Relaxed structures: I-42m V3S(110) on I4/mcm Hf2Si(001)

3 cells of V3S(110) on 2 of Hf2Si(001), with [1-1-3] along [110]; the film is strained by −1.5% and −3.6% in the plane and +2.4% along its normal. The learned potential PET-MAD placed the film on the substrate, for up to three pairs of terminations. DFT then relaxed up to 6 Å on each side of the interface, with the rest of the substrate held and the rest of the film rigid, and the same atoms of each slab alone.

The interface (40 Hf, 24 S, 20 Si and 72 V atoms), relaxed in r2SCAN+rVV10:
156
Lattice="6.5379 6.5379 0 -6.5379 6.5379 0 0 0 38.4" pbc="T T F"
Si -0.002 0.005 6.6
Si -3.267 3.27 6.599
Si -0.002 6.543 6.6
Si -3.266 9.808 6.599
Hf -1.093 2.179 7.744
Hf 1.094 4.365 7.735
Hf -2.176 5.445 7.737
Hf 4.362 5.445 7.737
Hf -4.364 7.632 7.738
Hf 2.174 7.632 7.738
Hf -1.093 8.716 7.744
Hf 1.094 10.903 7.735
Si 0 0 9.049
Si -3.271 3.271 9.049
Si 3.267 3.271 9.049
Si 0 6.537 9.049
Hf 1.018 2.25 10.323
Hf -1.019 4.287 10.322
Hf -4.289 5.52 10.324
Hf 2.249 5.52 10.324
Hf -2.252 7.557 10.321
Hf 4.286 7.557 10.321
Hf 1.018 8.788 10.323
Hf -1.019 10.824 10.322
Si 0 0 11.634
Si -3.269 3.269 11.634
Si 3.269 3.269 11.634
Si 0 6.538 11.634
Hf -1.023 2.246 12.923
Hf 1.023 4.292 12.923
Hf -2.246 5.515 12.923
Hf 4.292 5.515 12.923
Hf -4.292 7.561 12.923
Hf 2.246 7.561 12.923
Hf -1.023 8.784 12.923
Hf 1.023 10.829 12.923
Si 0.006 0.011 14.187
Si 0.001 6.524 14.206
Si -3.26 9.802 14.187
Si 3.256 9.81 14.177
Hf 1.004 2.289 15.445
Hf -0.959 10.809 15.422
Hf -4.278 5.498 15.503
Hf 2.228 5.51 15.495
Hf -2.194 7.554 15.511
Hf 4.248 7.587 15.502
Hf 1.066 8.729 15.525
Hf -1.075 4.302 15.555
Si 0.013 0.054 16.665
Si -3.243 9.806 16.68
Si 0.016 6.494 16.967
Si 3.112 9.813 17.09
Hf 4.434 5.377 17.817
Hf -4.312 7.71 17.855
Hf -0.902 8.877 17.968
Hf -1.158 2.113 18.052
Hf 1.006 4.187 18.098
Hf -2.267 5.492 18.25
Hf 2.334 7.328 18.23
Hf 1.16 11.411 18.374
S -2.139 10.317 19.787
V 2.759 9.545 19.88
V 0.305 6.099 20.237
V 0.451 1.689 20.294
V 2.717 5.24 20.258
V 5.07 6.082 20.349
V -3.843 7.113 20.322
V -1.285 3.863 20.42
S 0.871 8.295 20.418
V -1.524 8.229 20.507
S 4.567 8.274 20.578
V -0.001 10.397 20.613
S 0.924 3.904 20.762
S -5.771 6.02 20.843
S -1.902 6.019 20.807
V -3.826 4.843 21.336
V -3.687 9.343 21.333
V 2.697 7.211 21.415
V 0.186 7.249 22.616
V 5.345 7.249 22.641
V 0.184 2.845 22.728
V -2.564 2.853 22.678
V -1.138 5.031 22.744
V 3.988 5.04 22.712
V 1.593 5.077 22.724
V 1.588 9.383 22.695
V -4.987 7.217 22.764
V -2.613 7.195 22.766
V -1.154 9.32 22.803
V 0.114 11.546 22.819
V -3.776 4.901 23.945
V -3.76 9.291 23.931
V 2.769 7.097 23.956
S 0.874 8.25 24.621
S 4.661 8.252 24.623
S 0.89 3.901 24.66
S -1.901 6.043 24.69
S -5.631 6.06 24.71
S -1.882 10.444 24.682
V 0.418 1.72 25.144
V 0.425 6.088 25.14
V -1.428 8.238 25.149
V -1.417 3.878 25.152
V 5.108 6.095 25.154
V 0.435 10.414 25.168
V 2.773 4.956 25.415
V -3.764 7.136 25.415
V 2.773 9.315 25.415
V 2.774 2.776 26.802
V -3.764 4.955 26.802
V 2.774 7.134 26.802
V -1.448 1.728 27.05
V 0.439 3.888 27.053
V -1.448 6.086 27.05
V 0.439 8.246 27.053
V -1.448 10.445 27.05
V 0.439 12.605 27.053
S 0.888 1.704 27.512
S -1.873 3.9 27.53
S 0.888 6.063 27.512
S 4.665 6.079 27.53
S -1.873 8.258 27.53
S 0.888 10.421 27.512
V 2.771 4.901 28.22
V -3.767 7.08 28.22
V 2.771 9.259 28.22
V 0.19 0.697 29.467
V 1.543 2.822 29.476
V -1.21 2.878 29.483
V -4.995 5.002 29.476
V -2.559 5.004 29.484
V 0.19 5.055 29.467
V -1.21 7.236 29.483
V 1.543 7.181 29.476
V 3.979 7.183 29.484
V -2.559 9.363 29.484
V 0.191 9.414 29.467
V -1.211 11.595 29.483
V 2.761 4.965 30.743
V -3.777 7.144 30.743
V 2.761 9.324 30.743
V -1.359 1.676 31.587
V 0.338 3.858 31.58
V -1.359 6.034 31.587
V 0.338 8.217 31.58
V -1.359 10.393 31.587
V 0.338 12.575 31.58
S 0.948 1.656 31.811
S -1.969 3.83 31.835
S 0.947 6.014 31.811
S 4.569 6.009 31.835
S -1.969 8.188 31.835
S 0.947 10.373 31.811
V 2.759 3.013 31.904
V -3.779 5.192 31.904
V 2.759 7.372 31.904

The strained slab of I-42m V3S(110) alone (24 S and 72 V atoms), relaxed in r2SCAN+rVV10:
96
Lattice="6.5379 6.5379 0 -6.5379 6.5379 0 0 0 25.6" pbc="T T F"
S 4.579 8.186 6.457
V 2.709 5.134 7.324
V -3.787 7.289 7.339
V 2.823 9.477 7.312
V -1.435 3.785 7.492
V 0.381 6.061 7.532
V 5.1 6.155 7.536
V -1.389 8.254 7.517
S -1.933 10.444 7.546
V 0.38 10.442 7.545
V 0.155 1.719 7.564
S 0.874 3.838 7.577
S -1.909 6.007 7.554
S 0.932 8.23 7.554
S -5.686 6.098 7.684
V 2.971 7.241 8.386
V 2.738 2.772 8.453
V -3.792 4.977 8.47
V -2.558 2.877 9.725
V 0.162 2.867 9.73
V 1.575 5.05 9.72
V 3.951 5.034 9.726
V -1.184 5.064 9.737
V -2.542 7.202 9.743
V 0.236 7.223 9.724
V -1.218 9.374 9.715
V 1.567 9.397 9.743
V -4.933 7.215 9.76
V 5.438 7.171 9.777
V 0.184 11.543 9.754
V -3.763 4.912 11.005
V 2.806 7.09 10.982
V -3.77 9.274 10.995
S 0.897 3.898 11.674
S -5.651 6.069 11.695
S -1.876 6.061 11.697
S 0.912 8.237 11.691
S 4.677 8.259 11.683
S -1.871 10.424 11.676
V 0.445 1.715 12.195
V -1.409 3.896 12.202
V 0.439 6.072 12.189
V 5.114 6.064 12.192
V -1.415 8.247 12.18
V 0.436 10.418 12.193
V 2.786 4.946 12.452
V -3.752 7.126 12.452
V 2.786 9.305 12.452
V -3.752 4.945 13.839
V 2.786 7.124 13.839
V -3.752 9.304 13.839
V -1.435 1.718 14.087
V 0.452 3.878 14.09
V -1.435 6.076 14.087
V 0.452 8.237 14.09
V -1.435 10.435 14.087
V 0.452 12.595 14.09
S 0.9 1.694 14.549
S 0.9 6.053 14.549
S 0.9 10.412 14.549
S -1.861 3.89 14.567
S 4.677 6.069 14.567
S -1.861 8.248 14.567
V 2.784 4.891 15.257
V -3.754 7.07 15.257
V 2.784 9.249 15.257
V 0.203 0.687 16.504
V 1.556 2.812 16.512
V -1.198 2.868 16.52
V -4.982 4.992 16.512
V -2.546 4.994 16.521
V 0.203 5.045 16.504
V -1.198 7.226 16.52
V 1.556 7.171 16.512
V 3.992 7.174 16.521
V -2.546 9.353 16.521
V 0.203 9.404 16.504
V -1.198 11.585 16.52
V 2.773 4.955 17.78
V -3.764 7.135 17.78
V 2.773 9.314 17.78
V -1.346 1.666 18.624
V 0.351 3.848 18.617
V -1.346 6.024 18.624
V 0.35 8.207 18.617
V -1.346 10.383 18.624
V 0.35 12.565 18.617
S 0.96 1.646 18.848
S 0.96 6.004 18.848
S 0.96 10.363 18.848
V 2.771 3.003 18.94
S -1.957 3.82 18.872
V -3.767 5.183 18.94
S 4.581 5.999 18.872
V 2.771 7.362 18.94
S -1.957 8.179 18.872

The interface (40 Hf, 24 S, 20 Si and 72 V atoms), relaxed in r2SCAN+rVV10:
156
Lattice="6.5379 6.5379 0 -6.5379 6.5379 0 0 0 40.32" pbc="T T F"
Si -3.263 3.272 7.361
Si -3.263 9.809 7.361
Hf -1.093 2.21 8.579
Hf 1.098 4.335 8.572
Hf -2.211 5.446 8.578
Hf 4.327 5.446 8.578
Hf -4.334 7.634 8.572
Hf 2.204 7.634 8.572
Hf -1.093 8.748 8.579
Hf 1.098 10.873 8.572
Si 0.001 0 9.771
Si -3.27 3.27 9.832
Si 3.268 3.27 9.832
Si 0.001 6.538 9.771
Hf 1.019 2.244 11.076
Hf -1.017 4.294 11.075
Hf -4.294 5.521 11.077
Hf 2.244 5.521 11.077
Hf -2.245 7.556 11.072
Hf 4.293 7.556 11.072
Hf 1.019 8.781 11.076
Hf -1.017 10.832 11.075
Si 0.001 0 12.371
Si -3.267 3.269 12.404
Si 0.001 6.538 12.371
Si -3.267 9.807 12.404
Hf -1.023 2.246 13.678
Hf 1.023 4.292 13.678
Hf -2.246 5.515 13.678
Hf 4.292 5.515 13.678
Hf -4.292 7.561 13.678
Hf 2.246 7.561 13.678
Hf -1.023 8.784 13.678
Hf 1.023 10.829 13.678
Si -3.246 3.279 14.954
Si 3.254 3.26 14.954
Si 0.013 6.531 14.966
Si 6.525 6.537 14.957
Hf 0.986 2.259 16.229
Hf -4.301 5.516 16.23
Hf -2.239 7.558 16.234
Hf 1.065 8.785 16.247
Hf -1.027 10.801 16.242
Hf -1.027 4.323 16.289
Hf 2.251 5.489 16.274
Hf 4.285 7.575 16.259
Si 3.211 3.243 17.528
Si 6.477 6.552 17.482
Si -3.24 3.316 17.56
Si 0.074 6.523 17.563
Hf -4.475 7.596 18.723
Hf -1.054 8.748 18.695
Hf 1.017 10.949 18.72
Hf 4.403 5.37 18.798
Hf 2.354 7.517 18.811
Hf -2.112 5.719 18.927
Hf -1.135 2.13 19.021
Hf 1.025 4.346 19.034
Si -3.24 3.735 19.981
Si -3.251 9.613 20.098
S 0.725 8.51 20.433
V 0.872 1.995 21.252
V 3.074 5.34 21.322
V 5.442 6.284 21.312
V -3.442 7.416 21.279
V -1.171 3.993 21.379
V 0.646 6.394 21.383
V -1.249 8.528 21.559
V 2.728 8.787 21.604
V 0.687 10.475 21.577
S -5.35 6.242 21.806
S 1.096 4.21 21.899
S -1.59 6.247 21.857
S -1.446 1.852 22.03
S -1.545 10.749 22.125
V -3.486 4.994 22.411
V 3.032 3.039 22.666
V 3.202 7.143 22.962
V 0.537 7.43 23.7
V 0.452 3.03 23.825
V -0.874 5.227 23.807
V 0.461 11.709 23.817
V -2.265 3.009 23.925
V 1.809 5.219 23.922
V -4.668 7.367 23.855
V -2.291 7.385 23.873
V 1.898 9.575 23.902
V -0.786 0.806 23.982
V 4.257 5.216 24.029
V -0.838 9.524 23.98
V -3.502 5.102 25.073
V -3.515 9.441 25.147
V 3.048 7.306 25.268
S 1.133 4.049 25.83
S -5.406 6.231 25.787
S -1.623 6.221 25.802
S 1.089 8.414 25.773
S -1.589 1.888 25.87
S -1.629 10.571 25.917
V 0.709 1.877 26.328
V -1.163 4.069 26.318
V 0.677 6.239 26.307
V 5.395 6.234 26.349
V -1.172 8.387 26.333
V 0.71 10.592 26.322
V 3.024 5.108 26.6
V -3.514 7.287 26.6
V 3.024 9.466 26.6
V -3.514 5.106 27.987
V 3.024 7.286 27.987
V -3.514 9.465 27.987
V -1.197 1.879 28.234
V 0.69 4.039 28.238
V -5.848 6.219 28.238
V -1.197 6.238 28.234
V 0.69 8.398 28.238
V -1.197 10.596 28.234
S 1.138 1.856 28.696
S -1.623 4.051 28.715
S 1.138 6.214 28.696
S 4.915 6.231 28.715
S -1.623 8.41 28.715
S 1.138 10.573 28.696
V 3.022 5.052 29.404
V -3.516 7.231 29.404
V 3.022 9.411 29.404
V 0.441 0.848 30.652
V -0.96 3.029 30.667
V 1.794 2.974 30.66
V -4.744 5.153 30.66
V -2.308 5.156 30.669
V 0.441 5.207 30.652
V 1.794 7.332 30.66
V 4.23 7.335 30.669
V -0.96 7.388 30.667
V -2.308 9.514 30.669
V 0.441 9.565 30.652
V -0.96 11.746 30.667
V 3.011 5.117 31.927
V -3.526 7.296 31.927
V 3.011 9.475 31.927
V -1.108 1.827 32.772
V 0.589 4.01 32.765
V -5.949 6.189 32.765
V -1.108 6.186 32.772
V 0.588 8.368 32.765
V -1.108 10.544 32.772
S 1.198 1.807 32.995
S -1.719 3.981 33.02
S 1.198 6.166 32.995
S 4.819 6.161 33.02
S -1.719 8.34 33.02
S 1.198 10.524 32.995
V 3.009 3.165 33.088
V -3.529 5.344 33.088
V 3.009 7.523 33.088

The interface (40 Hf, 24 S, 20 Si and 72 V atoms), relaxed in r2SCAN+rVV10:
156
Lattice="6.5379 6.5379 0 -6.5379 6.5379 0 0 0 38.4" pbc="T T F"
Hf 1.061 2.208 6.862
Hf -1.063 4.332 6.862
Hf -4.329 5.481 6.865
Hf 2.209 5.481 6.865
Hf -2.206 7.6 6.859
Hf 4.332 7.6 6.859
Hf 1.061 8.745 6.862
Hf -1.063 10.87 6.862
Si -0.001 0 8.082
Si -3.268 3.268 8.082
Si -0.001 6.538 8.082
Si -3.268 9.806 8.082
Hf -1.027 2.243 9.34
Hf 1.025 4.297 9.337
Hf -2.242 5.51 9.338
Hf 4.296 5.51 9.338
Hf -4.295 7.565 9.338
Hf 2.243 7.565 9.338
Hf -1.027 8.781 9.34
Hf 1.025 10.835 9.337
Si -3.268 3.268 10.648
Si -6.536 6.538 10.647
Si 0.002 6.538 10.647
Si -3.268 9.806 10.648
Hf 1.023 2.246 11.947
Hf -1.023 4.292 11.947
Hf -4.292 5.515 11.947
Hf 2.246 5.515 11.947
Hf -2.246 7.561 11.947
Hf 4.292 7.561 11.947
Hf 1.023 8.784 11.947
Hf -1.023 10.829 11.947
Si -0.01 6.562 13.211
Si -3.246 9.787 13.228
Si 3.248 9.826 13.217
Si 0.015 13.056 13.213
Hf -1.028 2.231 14.473
Hf 1.03 4.285 14.461
Hf -2.252 5.531 14.531
Hf 4.311 5.501 14.528
Hf -4.273 7.541 14.51
Hf 2.228 7.592 14.537
Hf -1.019 8.793 14.565
Hf 1.02 10.832 14.584
Si -0.013 6.591 15.796
Si -3.234 9.77 15.783
Si 3.228 9.829 15.784
Si 0.015 13.043 15.803
Hf 1.076 2.207 16.937
Hf -0.979 4.218 16.904
Hf 2.27 5.493 16.855
Hf 4.321 7.574 16.983
Hf -1.164 10.906 17.224
Hf -4.322 5.486 17.28
Hf -2.158 7.69 17.394
Hf 1.066 8.752 17.438
Si -3.042 3.229 18.142
Si 0.116 6.207 18.165
Si -0.006 0.196 18.256
Si 2.906 3.456 18.473
V -0.115 2.65 19.543
V -4.395 7.939 19.562
V -1.865 4.924 19.658
V 2.274 5.934 19.665
V 4.569 7.026 19.914
V -1.764 9.22 19.922
V 0.005 11.444 19.955
V 2.333 10.447 20.069
S -2.424 7.042 20.292
V -0.128 7.121 20.264
S 0.32 4.833 20.542
S 4.236 4.866 20.484
S 0.452 9.275 20.487
S -2.247 2.718 20.582
S 0.265 0.595 20.702
V 2.294 3.688 21.027
V 2.313 8.072 21.108
V -4.252 5.927 21.196
V -1.599 6.004 22.352
V 1.145 6.011 22.442
V 3.505 5.999 22.408
V -2.98 8.187 22.365
V -1.621 10.328 22.408
V -1.567 1.571 22.471
V 1.187 1.696 22.468
V -0.318 3.777 22.466
V -3.012 3.852 22.469
V -0.272 8.196 22.486
V 1.111 10.373 22.506
V -0.308 12.457 22.537
V 2.345 3.728 23.631
V -4.189 5.911 23.702
V 2.353 8.094 23.652
S -2.289 7.06 24.323
S 0.462 0.517 24.398
S -2.294 2.691 24.381
S 0.476 4.864 24.377
S 4.238 4.87 24.355
S 0.483 9.207 24.434
V -1.842 4.887 24.84
V -0.01 7.032 24.847
V -1.859 9.231 24.839
V 0.012 2.698 24.854
V 4.683 7.051 24.851
V -0.007 11.401 24.861
V 2.359 5.937 25.124
V -4.179 8.117 25.124
V 2.359 10.296 25.124
V 2.359 3.757 26.511
V -4.179 5.936 26.511
V 2.359 8.116 26.511
V 0.025 0.51 26.762
V -1.862 2.709 26.759
V 0.025 4.869 26.762
V 4.675 4.888 26.759
V -1.862 7.067 26.759
V 0.025 9.228 26.762
S 0.473 2.686 27.22
S -2.288 4.881 27.239
S 0.473 7.044 27.22
S 4.25 7.06 27.239
S -2.288 9.24 27.239
S 0.473 11.403 27.22
V 2.357 5.882 27.928
V -4.181 8.061 27.928
V 2.357 10.24 27.928
V -0.224 1.678 29.176
V 1.129 3.804 29.184
V 3.564 3.806 29.193
V -1.625 3.859 29.191
V -5.409 5.983 29.184
V -2.973 5.985 29.193
V -0.224 6.036 29.176
V 4.913 6.038 29.191
V -1.625 8.217 29.191
V 1.129 8.162 29.184
V 3.564 8.165 29.193
V -0.224 10.395 29.176
V 2.346 5.946 30.451
V -4.192 8.126 30.451
V 2.346 10.305 30.451
V -0.077 0.481 31.289
V -1.773 2.657 31.296
V -0.077 4.839 31.289
V 4.764 4.836 31.296
V -1.773 7.015 31.296
V -0.077 9.198 31.289
S 0.533 2.637 31.519
S -2.384 4.811 31.544
S 0.533 6.995 31.519
S 4.154 6.99 31.544
S -2.384 9.17 31.544
S 0.533 11.354 31.519
V 2.344 3.994 31.612
V -4.194 6.174 31.612
V 2.344 8.353 31.612
